Relaxed structures: amorphous SiO2/HfO2 with an oxide layer of 50% Sr and 50% U

Each slab has the added oxide between SiO2 below and HfO2 above. Learned potentials melted, quenched and relaxed it. DFT then relaxed only its middle, for up to 12 steps.

A slab (Hf24O112Si24Sr4U4), relaxed in r2SCAN:
168
Lattice="10.5 0 0 0 10.5 0 0 0 30" pbc="T T F"
O 6.755 5.609 5.396
O 3.919 6.022 5.386
O 9.316 6.219 5.403
O 10.026 8.776 5.402
O 8.464 3.611 5.57
O 1.366 6.71 5.568
O 8.96 0.891 5.785
Si 8.218 5.173 5.969
Si 10.4 7.28 5.97
O 2.693 2.35 6.082
O 5.055 3.831 6.137
Si 5.292 5.45 6.069
O 0.951 0.298 6.25
Si 9.948 10.167 6.252
Si 2.692 6.386 6.42
Si 8.991 2.382 6.489
O 4.995 1.237 6.777
Si 1.38 1.749 6.848
Si 4.161 2.634 6.754
O 0.071 2.704 6.761
O 3.12 7.67 7.314
O 5.401 6.365 7.436
O 5.299 9.043 7.388
O 2.547 5.173 7.513
O 8.339 5.241 7.588
O 10.437 7.407 7.601
O 8.08 2.36 7.843
O 9.418 9.768 7.75
Si 5.199 0.071 7.903
Si 4.609 7.704 7.971
O 3.86 3.095 8.276
O 1.715 1.569 8.411
O 6.625 0.3 8.611
Si 9.597 8.398 8.6
Si 3.162 4.442 8.841
O 3.906 0.121 8.881
O 8.208 7.57 8.87
Si 8.342 5.941 9.029
Si 7.68 1.435 9.131
Si 2.498 0.586 9.461
O 4.914 7.583 9.563
O 1.793 4.399 9.789
O 4.268 5.142 9.809
O 9.75 5.534 9.763
O 1.892 9.617 9.828
O 6.956 5.638 9.855
O 8.839 0.885 10.041
O 6.771 2.482 10.012
O 10.094 8.634 10.089
Si 5.46 6.185 10.243
Si 0.743 5.47 10.429
O 1.513 6.935 10.38
Si 1.095 8.487 10.624
O 2.627 1.411 10.829
Si 6.706 2.505 11.604
O 5.601 3.73 11.796
O 5.464 6.43 11.87
O 0.466 5.128 12.001
O 6.014 1.115 12.203
O 0.98 8.841 12.198
Sr 9.334 0.779 12.259
Si 2.427 1.717 12.393
O 7.979 2.785 12.506
O 2.919 3.283 12.663
O 8.516 5.875 12.857
O 0.954 1.655 12.975
O 8.871 8.655 12.998
U 4.487 4.581 13.159
O 3.415 0.783 13.329
Si 10.097 5.52 13.318
Si 10.444 8.47 13.392
U 7.186 7.225 13.513
O 0.198 6.952 13.883
O 6.071 8.663 13.878
U 5.347 0.663 14.112
O 5.108 2.972 14.249
O 6.049 5.54 14.231
O 10.036 4.407 14.432
O 0.307 9.638 14.467
O 3.284 5.162 14.642
O 7.104 0.959 14.81
Sr 7.656 3.531 14.842
Sr 1.448 3.114 14.941
O 8.113 7.036 15.391
O 4.801 0.152 15.843
O 9.931 1.395 15.788
Si 10.418 10.311 15.873
O 9.135 9.51 16.432
O 5.972 3.987 16.739
O 3.262 3.423 16.832
U 4.157 5.025 16.76
O 4.935 6.659 16.764
O 1.152 10.331 16.897
Hf 9.233 7.619 16.971
Si 9.69 2.165 17.244
O 0.531 6.913 17.194
O 8.164 2.647 17.329
O 0.433 3.177 17.328
Sr 6.498 10.27 17.653
O 7.891 8.089 18.412
O 9.909 1.205 18.57
Hf 6.641 3.488 18.569
O 2.569 5.241 18.633
O 7.833 5.288 18.672
O 5.493 1.827 18.775
O 5.239 5.096 18.887
O 5.298 8.437 18.853
O 10.326 8.65 18.856
Hf 1.124 10.366 18.882
Hf 1.361 3.55 19.142
Hf 1.205 6.969 19.136
O 2.323 1.456 19.237
O 0.105 5.172 19.171
Hf 6.49 6.816 19.17
O 2.412 8.892 19.186
O 8.028 3.193 20.155
O 7.932 10.358 20.224
Hf 4.144 1.803 20.279
Hf 9.042 5.077 20.345
Hf 4.024 8.545 20.341
Hf 3.875 5.161 20.415
Hf 8.993 8.611 20.36
Hf 9.052 1.473 20.459
O 2.802 3.483 20.561
O 2.748 6.848 20.572
O 0.03 3.209 20.737
O 7.893 6.873 20.673
O 10.452 6.998 20.824
O 0.05 10.428 20.796
O 4.725 10.418 20.8
O 5.299 3.436 20.858
O 5.266 6.839 20.858
O 4.064 1.634 22.485
O 9.314 1.639 22.482
O 4.068 5.135 22.485
O 9.317 5.14 22.484
O 4.07 8.64 22.488
O 9.321 8.632 22.485
O 1.339 1.633 22.678
O 6.588 1.635 22.681
O 1.343 5.135 22.68
O 6.592 5.136 22.679
O 1.347 8.634 22.679
O 6.595 8.633 22.681
Hf 0.225 3.385 22.966
Hf 5.474 3.385 22.968
Hf 0.227 6.885 22.969
Hf 5.478 6.884 22.969
Hf 0.227 10.382 22.965
Hf 5.475 10.383 22.97
Hf 2.81 1.633 24.067
Hf 8.059 1.635 24.067
Hf 2.81 5.132 24.069
Hf 8.062 5.135 24.068
Hf 2.813 8.633 24.07
Hf 8.064 8.633 24.069
O 4.101 3.384 24.437
O 9.352 3.387 24.435
O 4.105 6.882 24.438
O 9.355 6.884 24.441
O 4.105 10.385 24.442
O 9.354 10.386 24.433
O 1.661 3.382 24.495
O 6.911 3.386 24.496
O 1.664 6.884 24.498
O 6.915 6.884 24.498
O 1.663 10.382 24.494
O 6.913 10.383 24.495

A slab (Hf24O112Si24Sr4U4), relaxed in r2SCAN:
168
Lattice="10.5 0 0 0 10.5 0 0 0 30" pbc="T T F"
O 10.09 9.16 5.4
O 9.346 1.275 5.484
O 10.116 6.56 5.469
O 9.196 4.045 5.616
O 2.081 8.043 5.709
Si 0.441 7.893 5.981
O 7.469 5.895 6.15
Si 9.2 10.285 6.176
Si 9.087 5.543 6.261
O 4.703 9.292 6.3
O 7.614 9.796 6.272
Si 9.341 2.633 6.405
O 5.853 1.203 6.466
O 4.55 5.86 6.457
Si 3.198 8.731 6.782
Si 6.062 10.117 6.811
O 5.995 3.833 6.927
Si 6.083 5.442 6.923
O 0.166 2.857 7.307
Si 6.465 2.39 7.409
O 8.076 2.392 7.385
O 2.293 9.936 7.376
O 0.282 7.858 7.623
O 10.027 10.475 7.581
O 1.754 5.787 7.724
Si 3.392 6.002 7.658
O 9.614 5.577 7.838
O 3.493 7.612 7.934
Si 1.002 10.329 8.275
O 6.267 6.156 8.366
Si 0.398 6.431 8.433
O 6.15 9.936 8.428
O 3.85 4.76 8.627
Si 0.568 2.601 8.849
O 1.461 1.271 8.857
O 6.029 2.026 8.927
O 8.507 7.862 9.337
O 1.442 3.793 9.438
Si 6.207 0.597 9.636
Si 7.224 6.831 9.552
O 0.443 9.43 9.612
O 9.751 2.335 9.763
Si 2.967 4.14 9.858
O 0.334 6.82 9.967
Si 9.95 8.23 10.144
O 3.729 2.876 10.449
O 6.151 7.738 10.373
O 7.625 0.717 10.478
O 7.748 5.606 10.47
O 4.985 0.466 10.684
O 2.679 5.396 10.842
Si 8.813 1.837 10.991
O 3.6 8.099 11.132
Si 3.853 1.503 11.362
O 8.114 3.228 11.527
Si 5.15 7.8 11.613
O 2.504 0.803 11.686
Si 3.009 6.666 11.73
O 9.636 8.303 11.724
Si 8.199 4.809 11.804
O 9.495 1.05 12.188
O 4.591 6.298 12.215
O 9.595 5.395 12.401
O 4.579 2.056 12.717
O 1.823 6.965 12.758
O 5.94 8.285 12.919
Sr 7.96 9.824 12.884
O 7.037 5.175 12.95
Sr 1.051 0.422 13.404
U 10.361 7.018 13.572
Si 4.685 2.769 14.133
O 4.559 4.387 14.132
U 5.827 6.161 14.175
O 10.097 8.912 14.18
O 8.492 7.014 14.306
O 6.204 2.376 14.597
O 8.643 3.226 14.978
O 4.336 6.765 14.971
O 3.59 2.278 15.236
O 0.564 4.321 15.155
O 0.178 1.599 15.433
O 1.017 7.135 15.366
O 2.425 10.011 15.548
Si 7.175 3.173 15.601
O 7.72 9.946 15.628
Si 10.134 3.158 15.669
O 6.638 4.694 15.844
O 6.585 7.264 16.128
O 5.15 0.034 16.191
Sr 2.565 4.891 16.314
U 8.578 8.334 16.257
Hf 1.713 8.549 16.649
Hf 3.286 0.978 16.726
O 10.33 9.468 16.945
O 7.076 2.392 17.03
O 9.332 6.925 17.05
O 9.872 2.979 17.302
O 3.288 7.452 17.284
Hf 0.072 0.998 17.399
U 6.498 0.38 17.48
Hf 6.275 5.858 17.539
O 1.944 2.264 17.59
O 4.763 4.631 18.029
O 2.025 10.233 18.017
O 7.567 9.032 18.117
O 4.703 1.448 18.25
O 8.611 0.708 18.27
O 7.82 5.465 18.631
O 1.584 4.837 18.691
O 4.975 9.505 18.753
Hf 3.795 7.856 19.13
O 1.561 7.942 19.206
Sr 8.432 3.083 19.269
O 5.59 6.72 19.317
O 0.29 1.232 19.466
Hf 1.581 2.903 19.555
O 6.673 0.758 19.904
Hf 4.684 4.904 20.026
Hf 8.261 9.917 19.953
Hf 1.417 10.033 19.994
Hf 4.589 0.424 20.106
Hf 1.14 6.056 20.126
O 2.753 1.204 20.191
O 9.696 6.586 20.257
O 3.248 6.347 20.378
Hf 7.815 6.357 20.428
O 10.49 3.805 20.545
O 3.207 3.678 20.583
O 6.605 4.319 20.604
O 7.101 8.436 20.604
O 3.291 9.262 20.611
O 10.086 9.33 20.569
O 1.407 5.138 22.206
O 4.923 5.135 22.208
O 8.411 5.141 22.209
O 1.412 10.391 22.209
O 4.924 10.386 22.214
O 8.424 10.39 22.211
O 1.412 2.615 22.4
O 4.915 2.609 22.398
O 8.413 2.614 22.402
O 1.418 7.865 22.396
O 4.92 7.862 22.401
O 8.419 7.863 22.406
Hf 3.164 3.728 22.687
Hf 6.664 3.732 22.692
Hf 10.162 3.733 22.69
Hf 3.169 8.981 22.693
Hf 6.671 8.981 22.695
Hf 10.168 8.985 22.693
Hf 1.413 1.148 23.791
Hf 4.916 1.147 23.793
Hf 8.416 1.147 23.793
Hf 1.415 6.398 23.786
Hf 4.918 6.395 23.79
Hf 8.417 6.395 23.794
O 3.165 2.297 24.218
O 6.662 2.298 24.221
O 10.163 2.299 24.22
O 3.165 5.106 24.152
O 6.666 5.106 24.166
O 10.162 5.107 24.162
O 3.166 7.545 24.218
O 6.666 7.547 24.223
O 10.171 7.548 24.22
O 3.166 10.356 24.16
O 6.672 10.357 24.164
O 10.169 10.357 24.167

A slab (Hf24O112Si24Sr4U4), relaxed in r2SCAN:
168
Lattice="10.5 0 0 0 10.5 0 0 0 30" pbc="T T F"
O 8.869 8.301 5.36
O 10.175 5.834 5.481
O 0.759 0.532 5.618
O 6.502 7.397 5.607
O 6.655 10.052 5.61
O 6.299 2.237 5.747
O 0.396 3.266 5.663
O 8.28 4 5.762
O 0.887 8.255 5.922
Si 10.03 7.358 6.048
Si 7.415 8.677 6.005
Si 9.808 4.388 6.156
O 5.803 4.938 6.16
Si 6.811 3.659 6.353
Si 0.844 1.93 6.468
Si 6.358 0.833 6.591
Si 0.954 9.727 6.604
Si 6.037 6.415 6.803
O 2.39 1.992 7.031
O 4.859 0.7 7.308
O 2.43 9.941 7.271
O 4.779 7.23 7.445
O 7.738 0.859 7.49
O 9.678 7.114 7.611
O 7.6 8.695 7.647
O 10.159 9.803 7.625
Si 3.263 0.778 7.742
O 10.222 1.77 7.668
O 9.866 4.404 7.771
O 6.827 3.411 7.95
O 7.197 6.24 7.961
Si 9.21 0.554 8.137
Si 8.287 7.394 8.38
O 2.878 5.903 8.512
O 4.265 3.652 8.769
Si 3.914 7.117 8.788
Si 5.812 3.284 9.187
O 1.665 3.759 9.222
Si 0.106 4.23 9.171
O 3.158 0.754 9.334
Si 3.065 4.55 9.393
O 2.83 8.198 9.408
O 9.163 0.63 9.763
O 0.041 5.659 9.925
O 8.377 7.771 9.932
O 5.736 1.862 9.953
O 9.773 3.15 10.019
O 4.951 6.791 10.014
O 6.516 4.291 10.238
O 0.252 8.73 10.416
Si 10.012 1.683 10.664
Si 1.819 8.379 10.679
Si 2.561 0.716 10.83
O 1.063 1.306 10.801
O 3.462 4.957 10.947
Si 9.313 8.35 11.169
O 2.435 9.696 11.438
Si 5.254 1.512 11.487
Si 0.261 6.002 11.482
Si 4.49 6.178 11.482
O 1.621 6.967 11.587
O 3.596 1.657 11.659
Si 6.599 4.179 11.828
O 5.708 0.139 12.016
O 9.602 6.956 12.035
O 9.507 2.006 12.182
O 8.677 9.361 12.185
O 0.233 4.594 12.306
O 5.851 2.821 12.376
O 8.104 4.271 12.374
O 5.694 5.413 12.351
O 4.086 7.338 12.472
Si 9.52 3.561 12.723
Sr 6.439 8.777 13.054
Sr 2.377 7.194 14.161
O 9.649 3.305 14.301
Sr 4.659 3.58 14.558
O 2.711 4.939 14.813
O 6.271 7.089 14.867
Sr 9.159 0.392 14.994
O 6.807 10.272 15.173
O 0.407 8.368 15.318
O 7.359 4.504 15.487
O 1.074 1.01 15.626
O 0.37 5.596 15.661
U 9.294 4.452 16.032
O 3.689 0.194 16.281
O 4.762 5.372 16.291
O 8.56 6.608 16.421
U 6.454 6.267 16.528
O 3.329 3.043 16.576
Hf 5.75 0.077 16.713
Hf 2.291 4.965 16.706
O 5.742 2.074 16.8
O 8.986 2.354 16.786
O 2.57 7.128 16.752
U 2.138 1.317 17.09
U 10.487 7.794 17.09
O 5.704 8.373 17.238
O 9.405 9.334 17.176
O 0.857 3.446 17.314
Hf 4.881 3.225 18.14
O 8.918 4.621 18.089
O 0.649 6.034 18.143
O 1.57 9.438 18.063
O 6.358 4.643 18.156
Hf 3.226 8.252 18.252
Hf 9.752 2.765 18.505
O 3.536 4.778 18.524
O 7.045 10.449 18.457
O 4.362 9.91 18.697
O 0.386 1.145 18.765
O 3.14 1.84 18.791
O 7.447 6.988 19.135
Hf 6.305 8.616 19.152
O 4.764 7.396 19.459
O 10.288 8.052 19.523
O 5.489 2.05 19.784
O 8.184 2.735 19.782
Hf 7.522 5.107 19.788
O 2.36 7.302 19.805
Hf 0.413 9.951 19.832
Hf 4.029 0.651 20.211
Hf 7.353 1.004 20.201
Hf 3.822 5.797 20.233
Hf 0.542 6.258 20.172
O 9.38 5.088 20.637
O 9.043 10.355 20.606
O 5.66 4.913 20.689
O 5.798 10.055 20.74
O 2.225 10.211 20.68
O 2.04 4.943 20.758
O 0.421 0.941 22.341
O 3.924 0.936 22.34
O 7.429 0.94 22.345
O 3.927 6.186 22.35
O 7.432 6.189 22.349
O 0.425 6.191 22.353
O 0.428 3.664 22.549
O 3.924 3.66 22.539
O 7.429 3.663 22.544
O 0.429 8.911 22.541
O 3.93 8.909 22.535
O 7.433 8.911 22.538
Hf 2.177 4.778 22.836
Hf 5.677 4.777 22.83
Hf 9.179 4.78 22.837
Hf 2.179 10.026 22.82
Hf 5.681 10.027 22.824
Hf 9.18 10.03 22.827
Hf 0.426 2.188 23.931
Hf 3.925 2.189 23.926
Hf 7.427 2.191 23.931
Hf 0.429 7.445 23.936
Hf 3.93 7.443 23.93
Hf 7.431 7.443 23.931
O 2.175 0.895 24.292
O 5.676 0.896 24.297
O 9.177 0.898 24.301
O 2.179 6.15 24.307
O 5.682 6.147 24.301
O 9.178 6.15 24.311
O 2.179 3.337 24.363
O 5.673 3.337 24.354
O 9.176 3.34 24.363
O 2.182 8.592 24.354
O 5.68 8.589 24.352
O 9.18 8.594 24.359

A slab (Hf24O112Si24Sr4U4), relaxed in r2SCAN:
168
Lattice="10.5 0 0 0 10.5 0 0 0 30" pbc="T T F"
O 4.819 0.511 5.373
O 2.461 5.691 5.536
O 5.513 8.206 5.524
O 1.726 8.403 5.639
O 7.354 10.024 5.64
O 10.147 10.12 5.613
O 2.208 0.648 5.701
O 3.628 3.132 5.727
O 5.112 5.533 5.713
O 7.657 6.452 5.678
O 10.402 6.494 5.907
Si 3.611 1.467 6.049
Si 5.764 9.775 5.968
Si 3.704 4.766 6.139
Si 6.106 6.777 6.116
Si 1.202 9.896 6.119
Si 1.471 6.856 6.174
Si 8.765 9.824 6.457
Si 8.962 6.721 6.648
O 8.879 8.307 7.053
O 8.666 0.412 7.647
O 3.866 1.414 7.65
O 5.441 9.821 7.575
O 6.324 6.992 7.722
O 1.096 9.805 7.723
O 8.414 3.063 7.795
O 3.632 4.993 7.76
O 1.766 6.825 7.783
O 8.94 5.704 7.928
Si 7.987 1.631 8.444
Si 5.03 0.634 8.466
O 6.371 1.542 8.517
Si 3.048 6.274 8.604
Si 8.961 4.293 8.725
O 4.09 7.516 8.803
O 0.04 3.918 9.085
O 0.443 1.372 9.172
Si 5.757 7.366 9.168
Si 0.495 10.237 9.187
O 9.627 9.444 9.618
O 6.86 8.423 9.834
O 4.593 0.213 9.929
O 8.394 1.488 9.982
Si 0.618 2.732 10.029
O 2.457 5.733 10.005
O 5.68 6.014 10.088
O 8.217 4.044 10.222
O 1.676 9.996 10.274
O 2.121 2.977 10.546
Si 8.414 8.731 10.549
Si 8.587 2.656 11.075
O 4.512 3.803 11.175
O 8.992 7.446 11.239
O 10.186 2.704 11.389
Si 5.116 5.298 11.402
Si 4.485 0.18 11.52
Si 2.333 6.319 11.492
O 1.688 7.784 11.499
Si 3.223 2.974 11.717
Si 2.006 9.358 11.709
O 8.204 9.871 11.75
O 3.584 1.424 12.036
O 3.622 9.406 11.973
O 3.877 6.18 12.067
O 5.857 0.275 12.294
O 7.837 2.034 12.388
O 6.332 5.192 12.448
O 1.408 5.576 12.569
Si 7.419 0.434 12.679
O 1.147 9.9 12.938
O 2.757 3.383 13.214
Sr 10.203 7.772 13.161
Si 6.394 5.764 13.95
O 7.142 7.199 14.033
O 7.567 0.112 14.255
Sr 2.073 1.164 14.373
U 2.578 5.235 14.447
O 4.851 5.826 14.531
O 2.317 7.299 14.575
O 7.044 4.757 15.037
O 0.807 4.974 15.095
O 4.959 8.786 15.406
U 6.84 8.713 15.612
O 8.671 8.406 15.799
O 3.496 4.146 15.888
O 2.08 9.841 16.114
Sr 7.864 1.757 16.219
Sr 9.119 5.782 16.215
O 1.277 2.388 16.423
Hf 5.34 4.96 16.441
U 2.831 8.17 16.491
O 3.739 6.58 16.888
O 1.07 7.126 16.947
O 6.612 10.252 16.942
O 6.225 3.296 17.048
O 9.491 3.427 17.013
O 6.536 6.637 16.974
U 0.587 3.013 18.058
O 9.951 1.127 18.404
O 9.68 5.544 18.52
O 4.816 8.614 18.547
O 5.135 5.01 18.619
O 4.801 1.463 18.721
O 1.94 4.988 18.725
O 2.183 8.622 18.708
O 1.969 1.45 18.779
O 7.364 1.505 18.78
O 10.138 8.548 18.784
Hf 5.998 6.971 18.939
O 7.337 8.551 18.894
Hf 5.985 3.07 19.029
Hf 0.8 6.773 18.961
Hf 6.08 10.287 19.019
Hf 0.788 10.214 19.119
O 9.931 3.243 19.941
Hf 8.762 1.506 20.2
Hf 3.346 4.969 20.2
Hf 3.387 1.565 20.254
Hf 8.909 5.083 20.322
Hf 3.511 8.548 20.261
Hf 8.785 8.521 20.276
O 4.563 6.784 20.384
O 4.568 3.296 20.454
O 7.367 6.52 20.466
O 4.612 10.252 20.511
O 7.43 3.409 20.563
O 9.899 10.311 20.59
O 2.135 3.269 20.746
O 2.085 6.793 20.652
O 9.942 6.794 20.679
O 2.073 10.249 20.715
O 7.366 10.32 20.703
O 3.245 1.522 22.348
O 3.241 5.021 22.348
O 3.246 8.535 22.349
O 8.498 1.522 22.366
O 8.493 5.026 22.365
O 8.502 8.532 22.366
O 0.713 5.021 22.549
O 0.716 1.522 22.552
O 5.972 1.524 22.558
O 5.967 5.026 22.552
O 0.718 8.524 22.554
O 5.973 8.527 22.557
Hf 1.829 3.272 22.832
Hf 7.083 3.275 22.848
Hf 1.828 6.773 22.831
Hf 7.082 6.775 22.849
Hf 1.833 10.274 22.834
Hf 7.087 10.275 22.852
Hf 4.492 1.524 23.939
Hf 9.75 1.52 23.949
Hf 4.491 5.024 23.936
Hf 9.747 5.02 23.948
Hf 4.495 8.527 23.937
Hf 9.752 8.522 23.949
O 3.198 3.275 24.305
O 8.452 3.273 24.322
O 3.199 6.776 24.3
O 8.452 6.775 24.322
O 3.202 10.279 24.31
O 8.456 10.274 24.328
O 0.395 3.271 24.367
O 5.638 3.277 24.366
O 0.395 6.769 24.364
O 5.637 6.774 24.368
O 0.399 10.271 24.369
O 5.642 10.274 24.371

A slab (Hf24O112Si24Sr4U4), relaxed in r2SCAN:
168
Lattice="10.5 0 0 0 10.5 0 0 0 30" pbc="T T F"
O 3.032 5.545 5.431
O 3.666 2.724 5.508
O 1.016 7.548 5.466
O 8.821 7.913 5.732
O 10.329 9.98 5.656
O 4.324 0.111 5.893
O 6.169 8.656 5.856
O 1.853 0.997 6.039
O 6.963 6.157 6.096
Si 2.386 6.914 6.113
O 3.54 8.05 6.094
Si 10.304 8.427 6.135
O 9.912 2.078 6.152
Si 3.625 4.202 6.197
Si 3.38 1.358 6.36
Si 7.364 7.682 6.4
Si 4.714 9.126 6.437
Si 0.332 0.782 6.475
O 7.902 3.769 6.584
O 5.187 4.408 6.565
O 10.488 4.592 6.876
Si 6.7 4.818 6.942
Si 9.413 3.357 7.02
O 2.556 3.998 7.421
O 1.871 6.428 7.597
Si 1.29 4.928 7.833
O 10.494 8.426 7.765
O 3.558 1.579 7.966
O 7.48 7.823 7.999
O 4.841 9.188 8.039
O 0.295 0.471 8.078
O 9.469 2.91 8.581
O 6.757 5.049 8.553
Si 10.331 9.633 8.854
O 4.723 3.605 9.181
O 8.719 9.746 9.224
O 0.88 4.65 9.348
Si 4.082 2.113 9.363
Si 7.678 8.516 9.434
Si 4.937 9.757 9.538
O 5.066 0.878 9.807
Si 6.058 4.294 9.838
Si 10.128 3.743 9.866
O 6.297 9.059 10.102
O 3.49 9.266 10.104
O 0.493 9.155 10.214
O 2.886 2.38 10.394
O 8.35 7.423 10.431
O 7.027 3.204 10.684
O 9.255 4.886 10.678
O 0.255 2.562 10.764
O 5.585 5.384 10.956
Si 1.656 2.009 11.359
Si 8.833 6.267 11.475
Si 2.792 9.588 11.522
O 1.782 0.39 11.558
O 9.665 0.371 11.86
O 1.959 8.407 12.227
U 10.198 9.198 12.227
Si 7.302 2.875 12.29
O 10.018 7.029 12.316
O 4.126 10.007 12.364
Si 6.048 5.444 12.541
O 7.597 5.962 12.49
O 7.026 1.343 12.786
O 1.843 2.695 12.791
O 8.679 3.326 13.008
O 6.114 3.821 12.974
O 8.118 9.279 13.188
O 5.072 6.183 13.541
Sr 2.469 6.389 13.58
Si 7.348 0.047 13.808
O 0.541 9.895 14.045
Si 4.243 9.901 13.963
O 5.783 10.308 14.324
O 3.774 8.45 14.476
O 3.259 0.548 14.594
Si 9.056 3.636 14.608
Hf 1.724 2.006 14.65
Sr 5.206 2.41 14.774
O 9.628 5.076 14.891
O 10.172 2.472 15.056
O 8.103 0.533 15.165
O 2.938 3.246 15.338
O 1.06 7.497 15.307
O 7.727 3.261 15.522
O 3.583 6.009 15.946
U 1.531 9.269 15.855
Sr 8.916 7.043 15.985
U 5.047 7.131 16.009
O 6.545 8.226 16.044
O 1.069 0.787 16.189
O 6.551 5.508 16.426
Hf 9.467 0.954 16.506
O 10.024 9.387 16.691
O 3.23 9.017 16.837
O 5.643 2.673 17.07
U 7.041 3.86 17.566
Sr 3.113 3.969 17.625
O 8.99 2.534 17.844
O 4.907 7.167 18.09
O 8.55 0.104 18.329
O 1.25 2.591 18.319
O 8.558 5.112 18.366
O 8.534 7.918 18.44
O 1.377 7.964 18.437
O 1.285 5.267 18.503
O 5.083 9.825 18.536
O 1.496 10.386 18.538
O 5.27 4.537 18.743
Hf 10.349 3.878 18.865
Hf 10.254 9.147 18.881
Hf 6.875 9.277 18.916
Hf 3.237 9.181 18.956
O 6.89 2.578 19.629
O 3.472 2.323 19.701
Hf 1.614 1.354 19.933
Hf 8.53 1.387 20.018
Hf 5.049 6.362 19.969
Hf 8.45 6.531 20.03
Hf 1.402 6.601 19.964
O 3.296 7.522 20.138
O 6.669 7.698 20.139
O 10.218 2.538 20.341
Hf 5.029 3.194 20.321
O 10.198 7.716 20.319
O 10.226 0.002 20.432
O 10.188 5.231 20.49
O 3.045 10.384 20.532
O 7.128 10.421 20.493
O 3.619 4.93 20.559
O 6.791 5.215 20.584
O 1.551 1.22 22.156
O 5.058 1.222 22.151
O 8.561 1.216 22.16
O 1.547 6.468 22.156
O 5.056 6.467 22.152
O 8.553 6.466 22.156
O 1.551 3.943 22.345
O 5.054 3.946 22.345
O 8.552 3.939 22.345
O 1.555 9.195 22.348
O 5.059 9.197 22.336
O 8.561 9.192 22.348
Hf 3.302 5.063 22.638
Hf 6.805 5.064 22.639
Hf 10.3 5.062 22.638
Hf 3.308 10.315 22.634
Hf 6.812 10.315 22.634
Hf 10.308 10.315 22.645
Hf 1.553 2.479 23.737
Hf 5.055 2.48 23.735
Hf 8.554 2.478 23.741
Hf 1.552 7.729 23.737
Hf 5.055 7.732 23.729
Hf 8.554 7.727 23.738
O 3.31 1.191 24.102
O 6.806 1.191 24.104
O 10.309 1.19 24.117
O 3.303 6.443 24.102
O 6.806 6.441 24.108
O 10.302 6.438 24.108
O 3.303 3.631 24.165
O 6.803 3.632 24.169
O 10.302 3.63 24.166
O 3.309 8.882 24.159
O 6.803 8.883 24.16
O 10.305 8.88 24.173
